Relaxed structures: Fm-3m RbCl(100) on P21/c La2SiO5(010)

6 cells of RbCl(100) on 2 of La2SiO5(010), with [01-1] along [100]; the film is strained by +0.2% and −4.5% in the plane and +0.6% along its normal. The learned potential PET-MAD placed the film on the substrate, for up to three pairs of terminations. DFT then relaxed up to 6 Å on each side of the interface, with the rest of the substrate held and the rest of the film rigid, and the same atoms of each slab alone.

The interface (36 Cl, 40 La, 100 O, 36 Rb and 20 Si atoms), relaxed in r2SCAN+rVV10:
232
Lattice="-2.962 8.7938 0 -14.0234 0 0 0 0 50.4" pbc="T T F"
O -14.304 3.738 6.811
O -7.292 3.738 6.811
O -14.206 1.078 7.598
O -7.194 1.078 7.598
O -12.997 7.808 7.608
O -5.986 7.808 7.608
La -15.125 8.633 7.655
La -8.114 8.633 7.655
La -13.105 5.48 7.858
La -6.093 5.48 7.858
Si -14.403 2.646 7.966
Si -7.391 2.646 7.966
O -15.271 6.298 8.043
O -8.259 6.298 8.043
O -10.758 5.423 8.396
O -3.746 5.423 8.396
O -8.732 2.623 8.964
O -1.72 2.623 8.964
O -13.217 3.132 9.023
O -6.206 3.132 9.023
Si -9.469 6.111 9.113
Si -2.457 6.111 9.113
La -8.865 0.142 9.29
La -1.853 0.142 9.29
O -11.228 0.94 9.412
O -4.216 0.94 9.412
O -9.674 7.703 9.525
O -2.663 7.703 9.525
La -10.927 3.392 9.805
La -3.915 3.392 9.805
O -9.116 5.214 10.413
O -2.104 5.214 10.413
O -12.694 5.254 10.449
O -5.683 5.254 10.449
La -14.498 3.397 11.171
La -7.487 3.397 11.171
O -7.677 0.999 11.332
O -0.666 0.999 11.332
O -13.076 7.767 11.308
O -6.064 7.767 11.308
La -12.448 0.075 11.356
La -5.437 0.075 11.356
Si -12.902 6.204 11.729
Si -5.89 6.204 11.729
O -12.306 2.571 11.783
O -5.294 2.571 11.783
O -9.832 3.191 12.048
O -2.82 3.191 12.048
O -14.154 5.59 12.588
O -7.142 5.59 12.588
O -11.675 6.218 12.837
O -4.664 6.218 12.837
Si -11.109 2.626 12.892
Si -4.097 2.626 12.892
La -11.579 8.693 13.242
La -4.567 8.693 13.242
O -10.912 1.05 13.3
O -3.9 1.05 13.3
O -16.326 7.8 13.255
O -9.314 7.8 13.255
La -9.478 5.372 13.461
La -2.466 5.372 13.461
O -14.853 3.582 14.202
O -11.347 3.582 14.163
O -7.841 3.582 14.202
O -4.335 3.582 14.163
La -12.984 5.372 14.903
La -5.972 5.372 14.903
O -7.406 1.05 15.064
O -0.394 1.05 15.064
O -12.82 7.8 15.109
O -5.808 7.8 15.109
La -15.085 8.693 15.123
La -8.073 8.693 15.123
Si -14.614 2.626 15.473
Si -7.603 2.626 15.473
O -15.181 6.218 15.527
O -8.17 6.218 15.527
O -10.648 5.59 15.777
O -3.637 5.59 15.777
O -13.349 3.204 16.338
O -6.337 3.204 16.338
O -8.816 2.575 16.588
O -1.804 2.575 16.588
Si -9.383 6.167 16.642
Si -2.371 6.167 16.642
La -8.912 0.101 16.993
La -1.9 0.101 16.993
O -11.177 0.994 17.006
O -4.165 0.994 17.006
O -16.591 7.744 17.051
O -9.579 7.744 17.051
La -11.013 3.422 17.212
La -4.002 3.422 17.212
O -9.144 5.212 17.913
O -2.132 5.212 17.913
O -12.65 5.212 17.952
O -5.638 5.212 17.952
La -14.519 3.422 18.654
La -7.508 3.422 18.654
O -13.085 7.744 18.815
O -6.074 7.744 18.815
La -12.418 0.101 18.873
La -5.406 0.101 18.873
O -7.671 0.994 18.86
O -0.659 0.994 18.86
Si -12.888 6.167 19.224
Si -5.877 6.167 19.224
O -12.322 2.575 19.278
O -5.31 2.575 19.278
O -9.843 3.204 19.528
O -2.831 3.204 19.528
O -14.16 5.585 20.077
O -7.147 5.582 20.079
O -11.686 6.215 20.336
O -4.674 6.217 20.335
Si -11.1 2.601 20.392
Si -4.089 2.604 20.393
La -11.564 8.711 20.748
La -4.552 8.712 20.747
O -10.919 1.032 20.807
O -3.908 1.034 20.806
O -16.329 7.797 20.757
O -9.317 7.795 20.755
La -9.495 5.385 20.945
La -2.486 5.385 20.949
O -11.303 3.539 21.688
O -4.293 3.544 21.686
O -14.873 3.577 21.752
O -7.872 3.574 21.763
La -13.048 5.4 22.36
La -6.032 5.4 22.365
O -14.326 1.067 22.585
O -7.31 1.064 22.583
O -12.806 7.826 22.602
O -5.793 7.83 22.6
La -15.105 8.65 22.73
La -8.088 8.65 22.724
Si -14.534 2.645 23.028
Si -7.52 2.639 23.033
O -15.261 6.196 23.059
O -8.249 6.19 23.055
O -10.747 5.649 23.171
O -3.731 5.651 23.174
O -13.251 3.312 23.797
O -6.238 3.311 23.799
O -1.7 2.477 24.137
Si -9.506 6.151 24.132
Si -2.495 6.161 24.138
O -8.702 2.458 24.151
La -10.893 3.279 24.34
La -8.87 0.04 24.447
La -1.861 0.056 24.445
La -3.889 3.288 24.369
O -11.035 0.973 24.46
O -4.028 0.975 24.46
O -9.666 7.7 24.612
O -2.654 7.708 24.626
O -9.467 5.08 25.325
O -2.455 5.099 25.336
Cl -13.085 6.371 25.622
Cl -6.035 6.375 25.601
Rb -14.538 3.642 26.458
Rb -7.49 3.629 26.46
Rb -8.08 8.699 26.771
Rb -14.946 8.762 26.83
Cl -1.271 0.633 27.347
Cl -11.422 3.026 27.313
Cl -4.426 3.084 27.31
Cl -8.334 0.504 27.37
Rb -10.643 6.075 27.533
Rb -3.592 6.212 27.502
Cl -7.984 6.455 29.587
Rb -3.409 0.746 30.024
Rb -9.318 3.287 30.105
Rb -13.459 2.054 30.165
Cl -2.184 3.677 30.321
Cl -10.739 0.495 30.411
Rb -5.184 4.867 30.41
Cl -11.976 5.06 30.422
Cl -6.378 2.014 30.481
Rb -14.807 6.416 30.544
Cl -3.671 7.727 30.46
Rb -10.761 8.061 30.458
Rb -10.593 0.578 33.645
Cl -3.581 0.578 33.645
Cl -13.424 2.044 33.645
Rb -6.412 2.044 33.645
Cl -9.243 3.51 33.645
Rb -2.231 3.51 33.645
Rb -12.074 4.975 33.645
Cl -5.062 4.975 33.645
Cl -14.905 6.441 33.645
Rb -7.893 6.441 33.645
Cl -10.724 7.907 33.645
Rb -3.712 7.907 33.645
Cl -10.593 0.578 36.941
Rb -3.581 0.578 36.941
Rb -13.424 2.044 36.941
Cl -6.412 2.044 36.941
Rb -9.243 3.51 36.941
Cl -2.231 3.51 36.941
Cl -12.074 4.975 36.941
Rb -5.062 4.975 36.941
Rb -14.905 6.441 36.941
Cl -7.893 6.441 36.941
Rb -10.724 7.907 36.941
Cl -3.712 7.907 36.941
Rb -10.584 0.583 40.238
Rb -6.403 2.049 40.238
Rb -2.222 3.514 40.238
Rb -12.065 4.98 40.238
Rb -7.884 6.445 40.238
Rb -3.703 7.911 40.238
Cl -3.575 0.582 40.25
Cl -13.417 2.047 40.25
Cl -9.236 3.513 40.25
Cl -5.056 4.979 40.25
Cl -14.898 6.444 40.25
Cl -10.717 7.91 40.25
Cl -10.595 0.577 43.514
Rb -3.582 0.577 43.511
Rb -13.424 2.042 43.511
Cl -6.414 2.043 43.514
Rb -9.244 3.508 43.511
Cl -2.234 3.508 43.514
Cl -12.076 4.974 43.514
Rb -5.063 4.974 43.511
Rb -14.905 6.439 43.511
Cl -7.895 6.439 43.514
Rb -10.725 7.905 43.511
Cl -3.715 7.905 43.514

The strained slab of Fm-3m RbCl(100) alone (36 Cl and 36 Rb atoms), relaxed in r2SCAN+rVV10:
72
Lattice="-2.962 8.7938 0 -14.0234 0 0 0 0 30.24" pbc="T T F"
Rb -10.553 0.601 6.894
Cl -3.542 0.602 6.895
Cl -13.385 2.067 6.895
Rb -6.372 2.067 6.894
Cl -9.204 3.533 6.895
Rb -2.192 3.533 6.894
Rb -12.034 4.998 6.894
Cl -5.023 4.998 6.895
Cl -14.866 6.464 6.895
Rb -7.853 6.464 6.894
Cl -10.685 7.93 6.895
Rb -3.673 7.929 6.894
Cl -10.553 0.601 10.174
Rb -3.541 0.601 10.182
Rb -13.383 2.067 10.182
Cl -6.372 2.067 10.174
Rb -9.202 3.532 10.182
Cl -2.192 3.533 10.174
Cl -12.034 4.998 10.174
Rb -5.022 4.998 10.182
Rb -14.864 6.464 10.182
Cl -7.853 6.464 10.174
Rb -10.684 7.929 10.182
Cl -3.673 7.929 10.174
Rb -10.553 0.602 13.477
Cl -3.541 0.602 13.477
Cl -13.384 2.067 13.477
Rb -6.372 2.067 13.477
Cl -9.203 3.533 13.477
Rb -2.191 3.533 13.477
Rb -12.034 4.998 13.477
Cl -5.022 4.998 13.477
Cl -14.865 6.464 13.477
Rb -7.853 6.464 13.477
Cl -10.684 7.93 13.477
Rb -3.672 7.93 13.477
Cl -10.553 0.602 16.773
Rb -3.541 0.602 16.773
Rb -13.384 2.067 16.773
Cl -6.372 2.067 16.773
Rb -9.203 3.533 16.773
Cl -2.191 3.533 16.773
Cl -12.034 4.998 16.773
Rb -5.022 4.998 16.773
Rb -14.865 6.464 16.773
Cl -7.853 6.464 16.773
Rb -10.684 7.93 16.773
Cl -3.672 7.93 16.773
Rb -10.544 0.606 20.07
Cl -3.535 0.605 20.083
Cl -13.377 2.07 20.083
Rb -6.363 2.071 20.07
Cl -9.196 3.536 20.083
Rb -2.182 3.537 20.07
Rb -12.025 5.003 20.07
Cl -5.016 5.002 20.083
Cl -14.858 6.467 20.083
Rb -7.844 6.468 20.07
Cl -10.677 7.933 20.083
Rb -3.663 7.934 20.07
Cl -10.555 0.6 23.347
Rb -3.542 0.6 23.343
Rb -13.384 2.065 23.343
Cl -6.374 2.066 23.347
Rb -9.204 3.531 23.343
Cl -2.194 3.531 23.347
Cl -12.036 4.997 23.347
Rb -5.023 4.997 23.343
Rb -14.866 6.462 23.343
Cl -7.855 6.463 23.347
Rb -10.685 7.928 23.343
Cl -3.675 7.928 23.347
